Relaxed surfaces of GeMn2SnNi2Co2 (P-4m2)

Miller indices refer to the conventional cell with roughly a = 4.2 Å, c = 6.0 Å. A slab's termination, or an adsorbate's site, needn't be the most stable one. Unless it was free, the lattice is the bulk crystal's, which may come from another functional.

A (112) slab with C added as an adsorbate (1 C, 8 Co, 4 Ge, 8 Mn, 8 Ni and 4 Sn atoms, net moment 44.7 μB), relaxed in r2SCAN with the first 16 atoms held:
33
Lattice="5.8961 0 0 0 8.3775 0 0 0 20.6846" pbc="T T F"
Sn 2.929 2.152 5.702
Mn 5.886 2.133 5.947
Mn 0.031 6.302 5.92
Ge 2.916 6.255 6.003
Co 4.281 8.302 5.989
Co 4.38 4.28 6.132
Ni 1.611 8.322 6.051
Ni 1.491 4.257 6.189
Sn 5.894 0.053 7.996
Co 1.485 6.27 8.016
Ni 4.429 6.267 8.029
Mn 2.962 0.045 8.093
Co 1.537 2.188 8.053
Ni 4.376 2.191 8.076
Mn 2.965 4.229 8.132
Ge 5.889 4.219 8.054
Mn 0.02 2.154 10.049
Ge 2.949 2.164 10.144
Ni 1.434 4.204 10.126
Co 4.478 4.205 10.146
Mn 0.003 6.337 10.077
Sn 2.948 6.332 10.143
Ni 1.481 0.1 10.18
Co 4.434 0.103 10.201
Co 1.452 2.119 12.045
Ni 4.436 2.123 12.008
Ge 0.013 0.148 12.218
Co 1.272 6.447 12.198
Ni 4.623 6.444 12.208
Mn 2.954 0.086 12.339
Mn 2.945 4.266 12.317
Sn 0.004 4.206 12.494
C 2.919 6.392 12.739

A (112) slab with O added as an adsorbate (8 Co, 4 Ge, 8 Mn, 8 Ni, 1 O and 4 Sn atoms, net moment 46.3 μB), relaxed in r2SCAN with the first 16 atoms held:
33
Lattice="5.8961 0 0 0 8.3775 0 0 0 20.6846" pbc="T T F"
Sn 2.929 2.152 5.702
Mn 5.886 2.133 5.947
Mn 0.031 6.302 5.92
Ge 2.916 6.255 6.003
Co 4.281 8.302 5.989
Co 4.38 4.28 6.132
Ni 1.611 8.322 6.051
Ni 1.491 4.257 6.189
Sn 5.894 0.053 7.996
Co 1.485 6.27 8.016
Ni 4.429 6.267 8.029
Mn 2.962 0.045 8.093
Co 1.537 2.188 8.053
Ni 4.376 2.191 8.076
Mn 2.965 4.229 8.132
Ge 5.889 4.219 8.054
Mn 0.019 2.154 10.084
Ge 2.945 2.165 10.108
Ni 1.449 4.203 10.132
Mn 0.011 6.337 10.08
Sn 2.953 6.334 10.128
Ni 1.499 0.107 10.182
Co 4.415 0.107 10.198
Co 4.464 4.203 10.159
Ni 4.346 2.117 12.023
Co 1.542 2.096 12.074
Ge 5.875 0.196 12.167
Ni 4.662 6.429 12.153
Co 1.242 6.464 12.178
Mn 2.959 4.408 12.419
Mn 2.997 8.33 12.423
Sn 5.892 4.152 12.453
O 2.954 6.38 13.093

A (112) slab with O added as an adsorbate (8 Co, 4 Ge, 8 Mn, 8 Ni, 1 O and 4 Sn atoms, net moment 46.2 μB), relaxed in r2SCAN with the first 16 atoms held:
33
Lattice="5.8961 0 0 0 8.3775 0 0 0 20.6846" pbc="T T F"
Sn 2.929 2.152 5.702
Mn 5.886 2.133 5.947
Mn 0.031 6.302 5.92
Ge 2.916 6.255 6.003
Co 4.281 8.302 5.989
Co 4.38 4.28 6.132
Ni 1.611 8.322 6.051
Ni 1.491 4.257 6.189
Sn 5.894 0.053 7.996
Co 1.485 6.27 8.016
Ni 4.429 6.267 8.029
Mn 2.962 0.045 8.093
Co 1.537 2.188 8.053
Ni 4.376 2.191 8.076
Mn 2.965 4.229 8.132
Ge 5.889 4.219 8.054
Mn 0.017 2.153 10.027
Ge 2.95 2.166 10.052
Ni 1.445 4.174 10.134
Mn 0.013 6.349 10.123
Ni 1.5 0.137 10.182
Co 4.408 0.138 10.189
Co 4.472 4.18 10.153
Sn 2.946 6.325 10.201
Ni 4.607 2.153 12.017
Co 1.281 2.122 12.066
Ge 5.857 0.072 12.171
Co 1.415 6.505 12.235
Ni 4.471 6.486 12.171
Mn 2.983 0.24 12.396
Mn 2.939 4.133 12.376
Sn 5.875 4.36 12.477
O 2.951 2.183 13.035

A (112) slab (8 Co, 4 Ge, 8 Mn, 8 Ni and 4 Sn atoms, net moment 46.2 μB), relaxed in r2SCAN with the first 16 atoms held:
32
Lattice="5.8961 0 0 0 8.3775 0 0 0 20.6846" pbc="T T F"
Sn 2.929 2.152 5.702
Mn 5.886 2.133 5.947
Mn 0.031 6.302 5.92
Ge 2.916 6.255 6.003
Co 4.281 8.302 5.989
Co 4.38 4.28 6.132
Ni 1.611 8.322 6.051
Ni 1.491 4.257 6.189
Sn 5.894 0.053 7.996
Co 1.485 6.27 8.016
Ni 4.429 6.267 8.029
Mn 2.962 0.045 8.093
Co 1.537 2.188 8.053
Ni 4.376 2.191 8.076
Mn 2.965 4.229 8.132
Ge 5.889 4.219 8.054
Mn 0.017 2.153 10.049
Ge 2.942 2.164 10.126
Ni 1.429 4.19 10.105
Co 4.485 4.194 10.127
Mn 0.013 6.337 10.093
Ni 1.483 0.117 10.154
Co 4.432 0.115 10.165
Sn 2.947 6.331 10.185
Ni 4.441 2.124 11.994
Co 1.434 2.104 12.052
Ni 4.555 6.437 12.135
Ge 5.865 0.125 12.174
Mn 2.938 4.249 12.231
Co 1.339 6.458 12.195
Mn 2.977 0.081 12.261
Sn 5.877 4.233 12.478
